Relaxed structures: SrSnTeO6

In SrSnTeO6, every Sn atom was replaced by Zr, Hf or Pb. Each began in the structure of SrSnTeO6, and the atoms and the lattice relaxed within its symmetry.

SrSnTeO6 (P312), relaxed in PBEsol (VASP):
{"group": "P312", "cell": {"a": 5.332, "c": 5.346}, "sites": [["O", "6l", 0.3838, 0.0181, 0.708], ["Sn", "1d", "1/3", "2/3", 0.5], ["Sr", "1a", 0, 0, 0], ["Te", "1f", "2/3", "1/3", 0.5]]}

SrSnTeO6 (P312), relaxed in WC (GPAW):
{"group": "P312", "cell": {"a": 5.313, "c": 5.352}, "sites": [["O", "6l", 0.3844, 0.0187, 0.7067], ["Sn", "1d", "1/3", "2/3", 0.5], ["Sr", "1a", 0, 0, 0], ["Te", "1f", "2/3", "1/3", 0.5]]}

SrSnTeO6 (P312), relaxed in PBE0 (VASP):
{"group": "P312", "cell": {"a": 5.309, "c": 5.381}, "sites": [["O", "6l", 0.3855, 0.0197, 0.7028], ["Sn", "1d", "1/3", "2/3", 0.5], ["Sr", "1a", 0, 0, 0], ["Te", "1f", "2/3", "1/3", 0.5]]}

SrZrTeO6 (P312), relaxed in WC (GPAW):
{"group": "P312", "cell": {"a": 5.392, "c": 5.261}, "sites": [["O", "6l", 0.3875, 0.0222, 0.7071], ["Sr", "1a", 0, 0, 0], ["Te", "1f", "2/3", "1/3", 0.5], ["Zr", "1d", "1/3", "2/3", 0.5]]}

SrZrTeO6 (P312), relaxed in PBE0 (VASP):
{"group": "P312", "cell": {"a": 5.399, "c": 5.299}, "sites": [["O", "6l", 0.3893, 0.0245, 0.7036], ["Sr", "1a", 0, 0, 0], ["Te", "1f", "2/3", "1/3", 0.5], ["Zr", "1d", "1/3", "2/3", 0.5]]}

SrHfTeO6 (P312), relaxed in PBEsol (VASP):
{"group": "P312", "cell": {"a": 5.374, "c": 5.277}, "sites": [["Hf", "1d", "1/3", "2/3", 0.5], ["O", "6l", 0.3862, 0.0185, 0.7076], ["Sr", "1a", 0, 0, 0], ["Te", "1f", "2/3", "1/3", 0.5]]}

SrHfTeO6 (P312), relaxed in WC (GPAW):
{"group": "P312", "cell": {"a": 5.376, "c": 5.277}, "sites": [["Hf", "1d", "1/3", "2/3", 0.5], ["O", "6l", 0.3873, 0.0213, 0.7072], ["Sr", "1a", 0, 0, 0], ["Te", "1f", "2/3", "1/3", 0.5]]}

SrHfTeO6 (P312), relaxed in PBE0 (VASP):
{"group": "P312", "cell": {"a": 5.362, "c": 5.319}, "sites": [["Hf", "1d", "1/3", "2/3", 0.5], ["O", "6l", 0.3887, 0.0216, 0.703], ["Sr", "1a", 0, 0, 0], ["Te", "1f", "2/3", "1/3", 0.5]]}

SrPbTeO6 (P312), relaxed in PBEsol (VASP):
{"group": "P312", "cell": {"a": 5.468, "c": 5.301}, "sites": [["O", "6l", 0.3864, 0.0314, 0.7125], ["Pb", "1d", "1/3", "2/3", 0.5], ["Sr", "1a", 0, 0, 0], ["Te", "1f", "2/3", "1/3", 0.5]]}

SrPbTeO6 (P312), relaxed in WC (GPAW):
{"group": "P312", "cell": {"a": 5.45, "c": 5.307}, "sites": [["O", "6l", 0.3871, 0.032, 0.7112], ["Pb", "1d", "1/3", "2/3", 0.5], ["Sr", "1a", 0, 0, 0], ["Te", "1f", "2/3", "1/3", 0.5]]}

SrPbTeO6 (P312), relaxed in PBE0 (VASP):
{"group": "P312", "cell": {"a": 5.438, "c": 5.343}, "sites": [["O", "6l", 0.388, 0.0318, 0.7065], ["Pb", "1d", "1/3", "2/3", 0.5], ["Sr", "1a", 0, 0, 0], ["Te", "1f", "2/3", "1/3", 0.5]]}

SrPbTeO6 (P312), held on the lattice of SrSnTeO6, relaxed in r2SCAN (VASP):
{"group": "P312", "cell": {"a": 5.323, "c": 5.365}, "sites": [["O", "6l", 0.3837, 0.032, 0.7102], ["Pb", "1d", "1/3", "2/3", 0.5], ["Sr", "1a", 0, 0, 0], ["Te", "1f", "2/3", "1/3", 0.5]]}

SrPbTeO6 (P312), held on the lattice of SrSnTeO6, relaxed in PBEsol (VASP):
{"group": "P312", "cell": {"a": 5.332, "c": 5.346}, "sites": [["O", "6l", 0.3825, 0.0306, 0.7132], ["Pb", "1d", "1/3", "2/3", 0.5], ["Sr", "1a", 0, 0, 0], ["Te", "1f", "2/3", "1/3", 0.5]]}

SrPbTeO6 (P312), held on the lattice of SrSnTeO6, relaxed in WC (GPAW):
{"group": "P312", "cell": {"a": 5.313, "c": 5.352}, "sites": [["O", "6l", 0.383, 0.0313, 0.7119], ["Pb", "1d", "1/3", "2/3", 0.5], ["Sr", "1a", 0, 0, 0], ["Te", "1f", "2/3", "1/3", 0.5]]}

SrPbTeO6 (P312), held on the lattice of SrSnTeO6, relaxed in PBE0 (VASP):
{"group": "P312", "cell": {"a": 5.309, "c": 5.381}, "sites": [["O", "6l", 0.3839, 0.0311, 0.7073], ["Pb", "1d", "1/3", "2/3", 0.5], ["Sr", "1a", 0, 0, 0], ["Te", "1f", "2/3", "1/3", 0.5]]}

SrPbTeO6 (P312), held on the lattice of SrSnTeO6, relaxed in HSE06 (VASP):
{"group": "P312", "cell": {"a": 5.309, "c": 5.384}, "sites": [["O", "6l", 0.384, 0.0312, 0.7073], ["Pb", "1d", "1/3", "2/3", 0.5], ["Sr", "1a", 0, 0, 0], ["Te", "1f", "2/3", "1/3", 0.5]]}
